Relaxed point defects in NaS4Nb2Cu (P3m1)

Each is one defect in a periodic cell, named by the atoms that it adds and removes. Nearby atoms may have rearranged, and its site needn't be the most stable one. Unless it was free, the lattice is the bulk crystal's, which may come from another functional.

Nb in place of one Cu atom (Cu8Na9Nb19S36, charge -1, atomic moments summing to 0.8 μB), loosely relaxed in r2SCAN:
72
Lattice="10.1898 0 0 5.0949 8.8246 0 0 0 13.7659" pbc="T T T"
S 6.818 1.895 1.849
S 10.25 1.945 1.833
S 5.114 4.878 1.836
S 8.555 4.906 1.821
S 6.841 7.853 1.836
S 3.441 1.946 1.871
S 11.918 4.902 1.887
S 10.236 7.819 1.916
S 13.614 7.816 1.903
Nb 3.421 0.001 3.428
Nb 1.752 2.922 3.413
Nb 5.168 2.926 3.421
Nb 8.487 2.947 3.365
Nb 3.44 5.839 3.439
Nb 6.837 5.82 3.369
Nb 5.147 8.813 3.407
Nb 10.216 5.844 3.456
Nb 11.929 8.805 3.462
S 10.115 2.027 4.89
S 6.829 7.708 4.904
S 3.565 2.027 5.045
S 6.869 1.978 5.021
S 5.188 4.875 4.999
S 8.493 4.857 4.997
S 11.955 4.901 5.008
S 10.245 7.809 5.03
S 13.64 7.761 5.054
Nb 1.701 1.01 6.135
Cu 6.843 3.911 6.47
Cu 11.907 7.534 6.577
Cu 4.386 0.468 6.671
Cu 9.136 0.992 6.699
Cu 2.682 3.54 6.655
Cu 5.208 7.621 6.669
Cu 10.42 3.208 6.775
Cu 7.805 7.458 6.862
S 1.686 0.979 8.69
S 5.079 0.97 8.699
S 3.376 3.929 8.694
S 6.79 3.924 8.667
S 5.084 6.869 8.722
S 11.884 6.888 8.671
S 8.47 0.993 8.752
S 10.161 3.942 8.763
S 8.488 6.838 8.769
Nb 6.781 0.003 10.249
Nb 5.088 2.946 10.216
Nb 13.578 5.896 10.228
Nb 3.393 0.008 10.269
Nb 10.19 0.008 10.269
Nb 8.475 2.956 10.266
Nb 11.886 2.954 10.262
Nb 6.782 5.878 10.257
Nb 10.209 5.904 10.258
S 1.695 0.987 11.818
S 5.09 0.993 11.808
S 8.477 0.979 11.823
S 3.403 3.927 11.796
S 6.766 3.915 11.804
S 10.186 3.933 11.826
S 5.079 6.857 11.812
S 8.49 6.86 11.826
S 11.898 6.867 11.808
Na 3.424 0.002 13.698
Na 1.726 2.945 13.693
Na 5.104 2.927 13.688
Na 8.502 2.932 13.688
Na 3.409 5.871 13.697
Na 6.801 5.88 13.685
Na 10.218 5.893 13.697
Na 5.106 8.813 13.692
Na 11.897 8.8 13.7

Nb in place of one Cu atom (Cu8Na9Nb19S36, charge -3, atomic moments summing to 0.8 μB), loosely relaxed in r2SCAN:
72
Lattice="10.1898 0 0 5.0949 8.8246 0 0 0 13.7659" pbc="T T T"
S 6.818 1.927 1.81
S 3.427 1.969 1.838
S 10.252 1.965 1.806
S 5.095 4.918 1.808
S 8.556 4.933 1.791
S 6.836 7.878 1.801
S 11.908 4.927 1.876
S 10.235 7.841 1.878
S 13.611 7.841 1.879
Nb 8.487 2.977 3.325
Nb 6.833 5.852 3.332
Nb 0.05 0.011 3.389
Nb 3.431 0.013 3.394
Nb 6.829 0.012 3.438
Nb 1.741 2.948 3.396
Nb 5.158 2.961 3.371
Nb 3.432 5.874 3.431
Nb 10.206 5.884 3.442
S 10.103 2.053 4.874
S 6.837 7.728 4.872
S 3.54 2.035 4.978
S 6.85 2.021 4.977
S 5.186 4.893 4.971
S 8.474 4.881 4.966
S 11.946 4.942 5.041
S 10.267 7.873 5.039
S 13.614 7.818 5.051
Nb 1.688 0.993 6.18
Cu 6.845 3.952 6.47
Cu 11.897 6.872 6.468
Cu 4.311 0.539 6.691
Cu 9.232 1.03 6.747
Cu 2.786 3.405 6.703
Cu 5.236 7.657 6.719
Cu 10.541 3.216 6.797
Cu 7.801 7.508 6.891
S 1.678 0.971 8.718
S 5.079 0.959 8.711
S 3.382 3.923 8.729
S 6.789 3.917 8.674
S 5.074 6.853 8.742
S 11.877 6.856 8.673
S 8.469 0.977 8.758
S 10.168 3.932 8.778
S 8.487 6.822 8.781
Nb 5.095 2.935 10.238
Nb 8.476 2.943 10.275
Nb 11.885 2.945 10.29
Nb 6.78 5.87 10.273
Nb 10.205 5.887 10.279
Nb 13.571 5.883 10.257
Nb 8.488 8.822 10.287
Nb 11.871 8.813 10.254
Nb 15.276 8.819 10.293
S 1.693 0.977 11.837
S 5.096 0.981 11.823
S 8.465 0.972 11.835
S 3.408 3.92 11.826
S 6.774 3.909 11.82
S 10.182 3.923 11.847
S 5.075 6.847 11.836
S 8.487 6.853 11.844
S 11.889 6.862 11.823
Na 3.425 0.008 13.7
Na 5.105 2.935 13.693
Na 8.504 2.937 13.692
Na 1.726 2.955 13.7
Na 6.798 5.889 13.689
Na 10.22 5.899 13.702
Na 13.577 5.886 13.708
Na 5.098 8.821 13.696
Na 11.897 8.804 13.707

Nb in place of one Cu atom (Cu8Na9Nb19S36, charge +1, atomic moments summing to 0.9 μB), loosely relaxed in r2SCAN:
72
Lattice="10.1898 0 0 5.0949 8.8246 0 0 0 13.7659" pbc="T T T"
S 10.178 1.91 1.948
S 11.895 4.859 1.95
S 3.409 1.909 1.954
S 6.794 1.917 1.965
S 5.11 4.861 1.961
S 8.487 4.859 1.958
S 6.802 7.815 1.963
S 10.191 7.813 1.961
S 13.593 7.803 1.96
Nb 1.694 2.872 3.491
Nb 5.078 2.898 3.525
Nb 8.503 2.896 3.523
Nb 3.406 5.82 3.505
Nb 10.184 5.832 3.497
Nb 6.799 5.858 3.529
Nb 5.106 8.791 3.521
Nb 8.487 8.791 3.533
Nb 11.887 8.777 3.507
S 3.371 1.936 5.149
S 6.801 1.914 5.144
S 10.211 1.924 5.141
S 5.128 4.837 5.132
S 8.507 4.839 5.133
S 11.884 4.796 5.104
S 6.794 7.831 5.132
S 10.21 7.797 5.142
S 13.595 7.804 5.128
Cu 5.039 0.941 6.407
Cu 8.527 0.937 6.425
Cu 8.437 6.87 6.431
Cu 6.821 3.862 6.458
Cu 5.122 6.901 6.459
Cu 11.933 6.936 6.481
Cu 3.459 4.927 6.672
Cu 10.172 5.017 6.755
Nb 1.681 2.881 6.908
S 5.094 0.933 8.607
S 8.479 0.93 8.616
S 1.691 0.956 8.578
S 3.4 3.845 8.624
S 10.171 3.816 8.628
S 6.789 3.872 8.637
S 5.096 6.822 8.636
S 8.474 6.819 8.616
S 11.883 6.818 8.642
Nb 8.494 8.797 10.15
Nb 1.701 2.893 10.188
Nb 5.1 2.884 10.171
Nb 8.484 2.877 10.178
Nb 3.392 5.835 10.18
Nb 6.796 5.844 10.169
Nb 10.188 5.832 10.17
Nb 5.093 8.802 10.159
Nb 11.888 8.787 10.17
S 1.697 0.925 11.737
S 5.083 0.929 11.738
S 8.488 0.925 11.745
S 3.399 3.87 11.748
S 6.786 3.875 11.743
S 10.179 3.87 11.748
S 5.092 6.824 11.731
S 8.488 6.823 11.726
S 11.879 6.81 11.74
Na 1.698 2.892 13.697
Na 5.097 2.894 13.701
Na 8.486 2.895 13.699
Na 3.4 5.843 13.696
Na 6.794 5.846 13.693
Na 10.186 5.842 13.697
Na 5.094 8.774 13.697
Na 8.493 8.775 13.696
Na 11.887 8.778 13.7

Nb in place of one S atom (Cu9Na9Nb19S35, charge +1), relaxed in r2SCAN:
72
Lattice="10.1898 0 0 5.0949 8.8246 0 0 0 13.7659" pbc="T T T"
S 3.411 1.967 1.944
S 10.168 1.965 1.931
S 11.886 4.908 1.931
S 13.575 7.837 1.947
S 6.781 1.954 1.97
S 5.12 4.904 1.982
S 8.466 4.912 1.975
S 10.188 7.846 1.952
S 6.793 7.852 1.969
Nb 3.392 0.018 3.51
Nb 10.174 0.011 3.498
Nb 5.087 2.926 3.534
Nb 8.476 2.928 3.512
Nb 11.878 2.934 3.477
Nb 3.393 5.878 3.495
Nb 10.179 5.884 3.494
Nb 11.879 8.809 3.515
Nb 6.792 5.917 3.551
S 3.352 1.981 5.129
S 10.196 1.973 5.087
S 5.092 4.906 5.142
S 8.522 4.893 5.147
S 11.882 4.898 5.098
S 10.184 7.833 5.141
S 13.584 7.831 5.134
S 6.811 1.92 5.172
S 6.784 8.012 5.173
Cu 4.958 0.961 6.437
Cu 6.787 3.877 6.426
Cu 10.221 3.891 6.442
Cu 3.407 3.987 6.432
Cu 5.239 6.845 6.398
Cu 8.295 6.817 6.386
Cu 11.877 6.842 6.423
Cu 8.693 0.913 6.472
Cu 1.792 2.32 7.505
Nb 6.794 8.657 8.096
S 5.064 0.93 8.626
S 8.52 0.93 8.642
S 3.41 3.873 8.617
S 6.793 3.868 8.62
S 10.182 3.86 8.625
S 5.114 6.782 8.589
S 8.467 6.784 8.58
S 11.883 6.832 8.608
Nb 1.706 2.817 10.136
Nb 5.099 2.894 10.163
Nb 8.498 2.896 10.168
Nb 6.793 5.821 10.184
Nb 10.209 5.852 10.163
Nb 13.567 5.853 10.168
Nb 5.09 8.755 10.226
Nb 8.504 8.751 10.216
Nb 11.888 8.775 10.173
S 1.698 0.913 11.737
S 3.369 3.856 11.709
S 6.791 3.872 11.737
S 10.218 3.861 11.714
S 11.881 6.816 11.734
S 5.12 0.959 11.762
S 8.461 0.957 11.768
S 5.091 6.784 11.767
S 8.49 6.784 11.76
Na 1.697 2.892 13.683
Na 5.096 2.927 13.692
Na 8.483 2.929 13.692
Na 3.395 5.835 13.695
Na 10.187 5.84 13.695
Na 6.791 5.855 13.718
Na 5.089 8.795 13.699
Na 8.493 8.796 13.697
Na 11.884 8.798 13.703

Nb in place of one S atom (Cu9Na9Nb19S35, charge -1), loosely relaxed in r2SCAN:
72
Lattice="10.1898 0 0 5.0949 8.8246 0 0 0 13.7659" pbc="T T T"
S 6.771 1.918 1.823
S 5.025 4.924 1.801
S 8.497 4.896 1.82
S 10.164 1.944 1.894
S 3.335 1.955 1.857
S 11.844 4.906 1.911
S 10.148 7.828 1.891
S 13.536 7.83 1.908
S 6.747 7.85 1.862
Nb 5.092 2.971 3.333
Nb 11.84 2.938 3.45
Nb 8.421 2.954 3.384
Nb 6.754 5.818 3.352
Nb 8.451 8.807 3.433
Nb 11.824 8.818 3.441
Nb 10.125 5.871 3.454
Nb 13.559 5.857 3.457
Nb 15.232 8.8 3.451
S 3.512 2.041 4.91
S 6.768 7.667 4.918
S 6.718 2.007 4.996
S 9.999 2.041 5.02
S 5.105 4.869 4.967
S 8.408 4.877 4.98
S 11.83 4.946 5.046
S 13.485 7.831 5.04
S 10.142 7.855 5.062
Cu 1.673 0.946 5.839
Cu 6.724 3.986 6.448
Cu 11.827 6.867 6.437
Cu 9.32 0.397 6.541
Cu 5.22 0.915 6.471
Cu 11.003 3.471 6.536
Cu 3.112 2.529 7.043
Cu 6.168 7.701 7.056
Cu 3.079 0.14 7.686
Nb 0.859 1.447 8.366
S 8.539 0.955 8.614
S 6.796 3.897 8.645
S 10.221 3.86 8.621
S 11.899 6.826 8.63
S 5.106 0.947 8.677
S 3.388 3.832 8.743
S 8.466 6.87 8.656
S 5.141 6.877 8.756
Nb 5.125 2.918 10.232
Nb 8.502 2.914 10.201
Nb 3.393 5.866 10.219
Nb 6.832 5.858 10.228
Nb 10.211 5.872 10.195
Nb 11.916 8.77 10.21
Nb 3.321 0.013 10.269
Nb 1.708 2.954 10.389
Nb 5.079 8.791 10.389
S 5.096 0.937 11.776
S 8.439 0.978 11.828
S 3.474 3.933 11.849
S 6.826 3.886 11.768
S 10.142 3.939 11.817
S 11.883 6.832 11.765
S 8.513 6.851 11.781
S 1.688 0.963 11.894
S 5.106 6.763 11.851
Na 5.102 2.907 13.688
Na 8.485 2.917 13.704
Na 11.865 2.956 13.732
Na 6.809 5.86 13.688
Na 10.182 5.894 13.698
Na 13.54 5.887 13.713
Na 8.477 8.807 13.719
Na 11.848 8.787 13.696
Na 15.242 8.797 13.735

Nb in place of one S atom (Cu9Na9Nb19S35, charge -3), loosely relaxed in r2SCAN:
72
Lattice="10.1898 0 0 5.0949 8.8246 0 0 0 13.7659" pbc="T T T"
Na 10.187 0.21 0.014
S 3.479 1.916 1.931
S 8.457 4.796 1.909
S 11.928 4.79 1.89
S 10.182 7.772 1.864
S 6.766 7.869 1.881
S 13.596 7.86 1.887
S 6.73 1.923 1.962
S 5.095 4.852 1.953
Nb 10.193 2.866 2.33
Nb 10.171 0.059 3.395
Nb 10.196 5.811 3.406
Nb 3.414 5.863 3.504
Nb 6.763 5.885 3.487
Nb 8.506 8.782 3.467
Nb 11.854 8.76 3.472
Nb 5.082 2.852 3.589
Nb 2.118 2.914 3.688
Nb 8.083 2.957 3.717
S 10.204 2.052 4.811
S 10.178 7.704 4.999
S 6.729 7.859 5.058
S 13.628 7.863 5.068
S 5.113 4.899 5.151
S 11.913 5.022 5.204
S 8.458 5.071 5.166
S 6.63 1.695 5.335
S 3.559 1.684 5.377
Cu 3.201 3.729 6.396
Cu 7.151 3.691 6.445
Cu 10.027 3.741 6.437
Cu 5.062 6.822 6.433
Cu 8.68 1.561 6.493
Cu 1.495 1.694 6.516
Cu 11.975 7.086 6.479
Cu 8.393 7.166 6.488
Cu 5.111 0.411 6.644
S 1.686 1.021 8.621
S 8.497 1.013 8.632
S 3.402 3.949 8.604
S 6.799 3.942 8.613
S 10.183 3.961 8.625
S 5.094 6.896 8.617
S 8.485 6.909 8.641
S 11.896 6.904 8.642
S 5.1 0.988 8.708
Nb 3.39 0.034 10.2
Nb 6.806 0.025 10.203
Nb 10.196 0.037 10.173
Nb 5.104 2.976 10.172
Nb 8.497 2.976 10.181
Nb 11.893 2.977 10.171
Nb 6.793 5.918 10.169
Nb 10.196 5.923 10.163
Nb 13.601 5.917 10.169
S 1.692 1.006 11.738
S 8.497 0.998 11.746
S 3.411 3.957 11.743
S 6.781 3.96 11.746
S 10.194 3.952 11.714
S 5.096 1.01 11.781
S 5.096 6.901 11.754
S 8.49 6.875 11.759
S 11.893 6.872 11.761
Na 1.78 2.919 13.615
Na 8.421 2.916 13.617
Na 3.376 0.002 13.704
Na 5.103 2.954 13.732
Na 10.199 5.79 13.691
Na 3.426 5.906 13.727
Na 6.767 5.909 13.727
Na 11.902 8.823 13.719

Nb in place of one S atom (Cu9Na9Nb19S35, charge -2, atomic moments summing to 0.8 μB), loosely relaxed in r2SCAN:
72
Lattice="10.1898 0 0 5.0949 8.8246 0 0 0 13.7659" pbc="T T T"
S 6.768 1.918 1.815
S 5.024 4.925 1.795
S 8.493 4.899 1.814
S 10.161 1.949 1.887
S 3.331 1.954 1.853
S 11.841 4.91 1.9
S 10.137 7.835 1.888
S 13.537 7.833 1.897
S 6.75 7.858 1.859
Nb 5.086 2.97 3.328
Nb 6.752 5.827 3.345
Nb 11.838 2.947 3.443
Nb 8.416 2.957 3.378
Nb 10.123 5.876 3.448
Nb 13.555 5.861 3.448
Nb 8.442 8.814 3.442
Nb 11.822 8.821 3.434
Nb 15.231 8.801 3.444
S 3.501 2.059 4.918
S 6.749 7.669 4.931
S 6.711 2.006 4.989
S 9.999 2.047 5.011
S 5.104 4.872 4.957
S 8.401 4.881 4.973
S 11.826 4.952 5.039
S 13.481 7.835 5.033
S 10.145 7.86 5.064
Cu 1.664 0.947 5.854
Cu 9.311 0.399 6.542
Cu 5.204 0.929 6.476
Cu 11.038 3.473 6.54
Cu 6.724 4.001 6.452
Cu 11.832 6.875 6.456
Cu 3.08 2.507 7.09
Cu 6.143 7.76 7.102
Cu 3.053 0.149 7.712
Nb 10.999 1.476 8.347
S 8.517 0.947 8.618
S 6.801 3.894 8.648
S 10.212 3.877 8.621
S 11.911 6.819 8.648
S 5.109 0.947 8.682
S 3.438 3.871 8.743
S 8.466 6.855 8.661
S 5.131 6.806 8.753
Nb 5.136 2.918 10.243
Nb 8.498 2.913 10.2
Nb 6.833 5.839 10.241
Nb 3.414 5.85 10.244
Nb 10.211 5.865 10.201
Nb 11.92 8.77 10.217
Nb 3.33 0.005 10.266
Nb 1.736 2.954 10.36
Nb 5.094 8.762 10.357
S 5.103 0.93 11.784
S 8.463 0.964 11.819
S 6.836 3.875 11.791
S 10.161 3.922 11.808
S 8.517 6.849 11.791
S 11.884 6.826 11.778
S 1.689 0.961 11.866
S 3.477 3.917 11.864
S 5.119 6.764 11.866
Na 5.107 2.902 13.685
Na 8.492 2.912 13.693
Na 11.864 2.948 13.716
Na 6.813 5.858 13.687
Na 10.182 5.883 13.687
Na 13.544 5.883 13.704
Na 8.475 8.812 13.703
Na 11.859 8.785 13.687
Na 15.254 8.801 13.722

S in place of one Na atom (Cu9Na8Nb18S37, charge -1), loosely relaxed in r2SCAN:
72
Lattice="10.1898 0 0 5.0949 8.8246 0 0 0 13.7659" pbc="T T T"
Na 11.908 3.029 0.001
Na 8.638 8.796 -0.001
S 3.406 1.967 1.969
S 6.823 1.968 1.959
S 5.114 4.932 1.958
S 8.468 4.897 1.984
S 11.89 4.924 1.959
S 10.211 7.837 1.963
S 13.659 7.891 2.005
S 10.162 1.961 2.105
S 6.776 7.832 2.114
Nb 3.396 0.002 3.535
Nb 6.821 0.003 3.511
Nb 5.101 2.947 3.495
Nb 11.887 2.941 3.531
Nb 3.412 5.906 3.507
Nb 10.177 5.873 3.52
Nb 0.006 0.008 3.641
Nb 8.479 2.947 3.575
Nb 6.789 5.876 3.578
S 3.438 1.987 5.123
S 11.944 4.907 5.093
S 10.222 7.89 5.092
S 6.741 1.962 5.155
S 10.206 2.05 5.247
S 5.063 4.861 5.154
S 8.469 4.897 5.17
S 6.875 7.822 5.248
S 13.524 7.809 5.205
Cu 1.724 0.997 6.411
Cu 8.486 0.988 6.37
Cu 5.104 6.852 6.371
Cu 5 0.918 6.491
Cu 3.299 3.873 6.493
Cu 6.789 3.932 6.469
Cu 10.258 4.229 6.522
Cu 11.554 6.671 6.534
Cu 8.844 6.751 6.536
S 1.669 0.962 8.592
S 8.389 0.974 8.557
S 6.747 3.893 8.643
S 5.039 6.773 8.557
S 5.046 0.971 8.651
S 3.362 3.875 8.652
S 10.136 3.916 8.663
S 8.463 6.815 8.664
S 11.812 6.816 8.672
Nb 15.184 8.764 10.034
Nb 5.066 2.925 10.203
Nb 8.446 2.91 10.17
Nb 11.837 2.94 10.175
Nb 13.547 5.842 10.162
Nb 6.745 5.858 10.169
Nb 10.139 5.85 10.231
Nb 8.468 8.78 10.169
Nb 11.839 8.811 10.164
S 1.556 0.889 11.523
S 5.022 6.863 11.648
S 8.466 0.917 11.655
S 5.062 0.955 11.765
S 3.357 3.896 11.77
S 6.776 3.91 11.771
S 10.144 3.868 11.771
S 8.429 6.848 11.769
S 11.855 6.84 11.766
S 1.07 0.552 13.447
Na 8.629 2.726 13.699
Na 5.121 2.96 13.708
Na 10.135 5.849 13.696
Na 13.64 6.006 13.692
Na 6.655 6.186 13.698
Na 12.04 8.807 13.692

S in place of one Cu atom (Cu8Na9Nb18S37, charge -1), loosely relaxed in r2SCAN:
72
Lattice="10.1898 0 0 5.0949 8.8246 0 0 0 13.7659" pbc="T T T"
S 6.789 1.887 1.804
S 3.389 1.953 1.822
S 10.195 1.954 1.817
S 5.034 4.927 1.806
S 8.545 4.928 1.799
S 6.794 7.841 1.817
S 11.886 4.933 1.928
S 10.217 7.821 1.927
S 13.552 7.819 1.928
Nb 5.135 2.956 3.33
Nb 8.439 2.96 3.326
Nb 6.791 5.815 3.329
Nb 11.878 2.936 3.395
Nb 8.489 8.808 3.396
Nb 15.271 8.808 3.39
Nb 3.394 5.866 3.493
Nb 10.171 5.865 3.487
Nb 11.878 8.818 3.493
S 3.514 2.027 4.841
S 10.064 2.021 4.835
S 6.79 7.69 4.833
S 6.798 2.02 4.96
S 5.155 4.863 4.961
S 8.429 4.856 4.962
S 11.881 4.863 5.128
S 10.155 7.849 5.124
S 13.624 7.861 5.122
Cu 11.894 6.866 6.389
Cu 6.756 3.898 6.451
Cu 2.992 3.28 6.648
Cu 4.262 0.985 6.683
Cu 9.297 0.96 6.669
Cu 10.674 3.216 6.66
Cu 8.131 7.636 6.666
Cu 5.517 7.661 6.698
S 1.694 0.963 7.015
S 6.794 3.924 8.648
S 11.888 6.863 8.608
S 5.06 0.981 8.703
S 8.529 0.979 8.703
S 3.381 3.894 8.699
S 10.209 3.892 8.69
S 5.112 6.899 8.7
S 8.477 6.895 8.693
S 1.705 0.985 9.028
Nb 6.8 0.004 10.19
Nb 5.105 2.949 10.225
Nb 8.5 2.947 10.225
Nb 3.405 5.89 10.189
Nb 6.8 5.892 10.226
Nb 10.195 5.887 10.187
Nb 11.892 3.008 10.329
Nb 8.547 8.797 10.333
Nb 15.248 8.805 10.336
S 11.889 6.861 11.74
S 5.147 0.99 11.811
S 8.442 0.987 11.811
S 6.797 3.924 11.768
S 3.433 3.961 11.809
S 10.157 3.96 11.811
S 5.078 6.818 11.811
S 8.511 6.814 11.812
S 1.702 0.983 11.898
Na 5.103 2.943 13.684
Na 8.483 2.941 13.684
Na 11.889 2.981 13.716
Na 6.791 5.87 13.684
Na 10.228 5.904 13.704
Na 13.549 5.903 13.704
Na 8.526 8.804 13.716
Na 11.887 8.776 13.704
Na 15.251 8.803 13.718

S in place of one Nb atom (Cu9Na9Nb17S37, charge +1), relaxed in r2SCAN:
72
Lattice="10.1898 0 0 5.0949 8.8246 0 0 0 13.7659" pbc="T T T"
S 11.906 4.907 1.946
S 10.203 7.859 1.948
S 13.61 7.859 1.944
S 3.429 1.979 1.976
S 6.817 1.982 1.976
S 10.206 1.969 1.96
S 5.123 4.908 1.971
S 8.509 4.911 1.969
S 6.808 7.856 1.958
Nb 0.015 0.006 3.505
Nb 3.41 0.007 3.51
Nb 6.806 0.002 3.501
Nb 1.713 2.946 3.51
Nb 8.515 2.947 3.529
Nb 5.119 2.951 3.539
Nb 3.408 5.888 3.499
Nb 6.811 5.896 3.523
Nb 10.206 5.89 3.502
S 3.408 1.968 5.146
S 10.231 1.959 5.148
S 11.904 4.917 5.134
S 10.209 7.847 5.135
S 13.595 7.845 5.126
S 6.812 7.876 5.144
S 6.839 1.939 5.163
S 8.536 4.931 5.157
S 5.1 4.951 5.156
Cu 5.107 0.982 6.437
Cu 3.407 3.928 6.439
Cu 6.797 3.925 6.376
Cu 8.573 0.936 6.47
Cu 10.217 3.912 6.471
Cu 5.107 6.946 6.469
Cu 8.495 6.901 6.476
Cu 11.898 6.868 6.457
Cu 1.792 1.021 6.558
S 5.077 0.992 8.623
S 8.415 1.068 8.631
S 3.396 3.904 8.626
S 6.755 3.899 8.57
S 5.135 6.751 8.63
S 11.869 6.854 8.636
S 1.719 0.995 8.714
S 10.205 3.908 8.657
S 8.483 6.887 8.66
S 14.501 8.373 10.094
Nb 3.429 0.045 10.206
Nb 6.737 0.037 10.18
Nb 5.098 2.943 10.186
Nb 1.747 2.953 10.203
Nb 8.421 3.036 10.18
Nb 3.401 5.822 10.18
Nb 6.836 5.776 10.182
Nb 10.185 5.884 10.189
S 8.434 1.071 11.727
S 10.193 3.913 11.742
S 5.143 6.764 11.731
S 8.482 6.874 11.741
S 1.768 1.023 11.785
S 5.109 0.991 11.773
S 3.414 3.929 11.769
S 6.762 3.901 11.809
S 11.892 6.865 11.755
Na 0.04 0.023 13.595
Na 3.393 0.03 13.698
Na 6.814 0.014 13.71
Na 1.722 2.925 13.698
Na 5.09 2.939 13.739
Na 8.516 2.966 13.736
Na 3.418 5.894 13.71
Na 6.827 5.89 13.735
Na 10.202 5.892 13.694

S in place of one Nb atom (Cu9Na9Nb17S37, charge +3), loosely relaxed in r2SCAN:
72
Lattice="10.1898 0 0 5.0949 8.8246 0 0 0 13.7659" pbc="T T T"
Na 11.878 8.802 0
S 3.398 1.947 1.98
S 6.79 1.944 1.985
S 10.185 1.944 1.968
S 5.096 4.879 1.988
S 8.49 4.897 1.974
S 11.888 4.898 1.971
S 6.787 7.836 1.977
S 10.188 7.835 1.987
S 13.587 7.837 1.978
Nb 5.091 2.917 3.54
Nb 8.483 2.933 3.523
Nb 11.877 2.932 3.515
Nb 3.395 5.868 3.522
Nb 6.784 5.87 3.525
Nb 10.183 5.868 3.527
Nb 5.088 8.809 3.524
Nb 8.48 8.806 3.533
Nb 11.883 8.804 3.539
S 10.187 1.974 5.144
S 6.815 1.949 5.169
S 3.37 1.951 5.154
S 5.096 4.899 5.152
S 8.492 4.909 5.157
S 11.894 4.907 5.152
S 6.78 7.833 5.159
S 10.191 7.82 5.175
S 13.603 7.822 5.158
Cu 8.543 0.943 6.435
Cu 1.67 0.984 6.435
Cu 5.077 0.987 6.381
Cu 3.396 3.918 6.425
Cu 6.784 3.92 6.424
Cu 10.197 3.941 6.43
Cu 5.1 6.801 6.507
Cu 8.458 6.868 6.469
Cu 11.908 6.87 6.471
S 1.745 1.006 8.607
S 5.069 1.027 8.579
S 8.398 0.995 8.6
S 3.399 3.91 8.614
S 6.791 3.903 8.62
S 10.188 3.979 8.612
S 5.098 6.787 8.67
S 8.452 6.876 8.654
S 11.924 6.879 8.658
S 10.169 0.865 10.071
Nb 3.484 0.039 10.171
Nb 6.676 0.054 10.171
Nb 5.091 2.941 10.182
Nb 8.488 2.97 10.164
Nb 11.908 3.003 10.167
Nb 3.444 5.812 10.193
Nb 6.737 5.805 10.179
Nb 10.199 5.921 10.179
S 1.75 0.998 11.717
S 8.401 0.982 11.723
S 6.811 3.883 11.749
S 10.185 3.954 11.748
S 8.46 6.876 11.717
S 11.915 6.882 11.72
S 5.072 1.012 11.788
S 3.383 3.892 11.762
S 5.102 6.718 11.797
Na 5.09 8.759 13.641
Na 8.5 2.923 13.745
Na 11.877 2.928 13.745
Na 3.413 5.868 13.741
Na 6.782 5.86 13.742
Na 10.185 5.897 13.73
Na 5.095 2.96 13.754
Na 8.479 8.802 13.758

S in place of one Nb atom (Cu9Na9Nb17S37, charge -1), loosely relaxed in r2SCAN:
72
Lattice="10.1898 0 0 5.0949 8.8246 0 0 0 13.7659" pbc="T T T"
S 6.978 7.741 1.726
S 6.686 2.014 1.916
S 10.138 2.086 1.89
S 11.81 4.956 1.914
S 13.474 7.834 1.906
S 3.293 1.972 1.986
S 8.448 4.936 1.953
S 5.043 4.99 1.996
S 10.146 7.867 1.953
S 5.884 8.408 3.299
Nb 8.413 2.941 3.439
Nb 6.75 0.053 3.465
Nb 5 2.986 3.515
Nb 11.769 3.053 3.483
Nb 10.161 5.898 3.523
Nb 13.43 5.922 3.485
Nb 6.854 5.998 3.531
Nb 8.42 8.714 3.539
S 3.229 1.967 5.1
S 6.76 2.002 5.055
S 10.124 2.07 5.126
S 8.426 4.847 5.063
S 11.867 4.929 5.15
S 5.031 5.047 5.083
S 13.477 7.848 5.14
S 10.196 7.945 5.091
S 7.244 7.569 5.603
Cu 1.452 0.74 6.398
Cu 5.177 7.238 6.441
Cu 5.027 1.354 6.483
Cu 6.331 3.737 6.516
Cu 3.697 3.755 6.494
Cu 10.148 3.939 6.466
Cu 11.866 6.905 6.469
Cu 9.047 0.682 6.566
Cu 9.133 6.502 6.595
S 1.694 0.978 8.627
S 5.085 0.986 8.64
S 8.489 0.978 8.646
S 6.78 3.923 8.644
S 5.087 6.863 8.637
S 3.389 3.925 8.651
S 10.188 3.942 8.657
S 8.543 6.83 8.697
S 11.866 6.851 8.661
Nb 0.007 0.004 10.193
Nb 3.399 0.005 10.188
Nb 6.798 0.002 10.184
Nb 8.498 2.947 10.182
Nb 11.885 2.939 10.184
Nb 5.088 2.952 10.194
Nb 6.795 5.89 10.19
Nb 10.202 5.88 10.242
Nb 13.589 5.898 10.191
S 6.785 3.91 11.749
S 1.69 0.98 11.763
S 5.099 0.99 11.75
S 8.485 0.982 11.753
S 3.381 3.929 11.766
S 10.182 3.906 11.772
S 5.089 6.869 11.765
S 8.477 6.871 11.786
S 11.895 6.878 11.777
Na 3.448 0.093 13.631
Na 6.74 5.792 13.629
Na 6.78 0.013 13.704
Na 8.466 2.946 13.696
Na 5.036 2.975 13.713
Na 11.842 2.959 13.706
Na 10.16 5.898 13.695
Na 13.55 5.92 13.716
Na 10.124 0.043 13.753
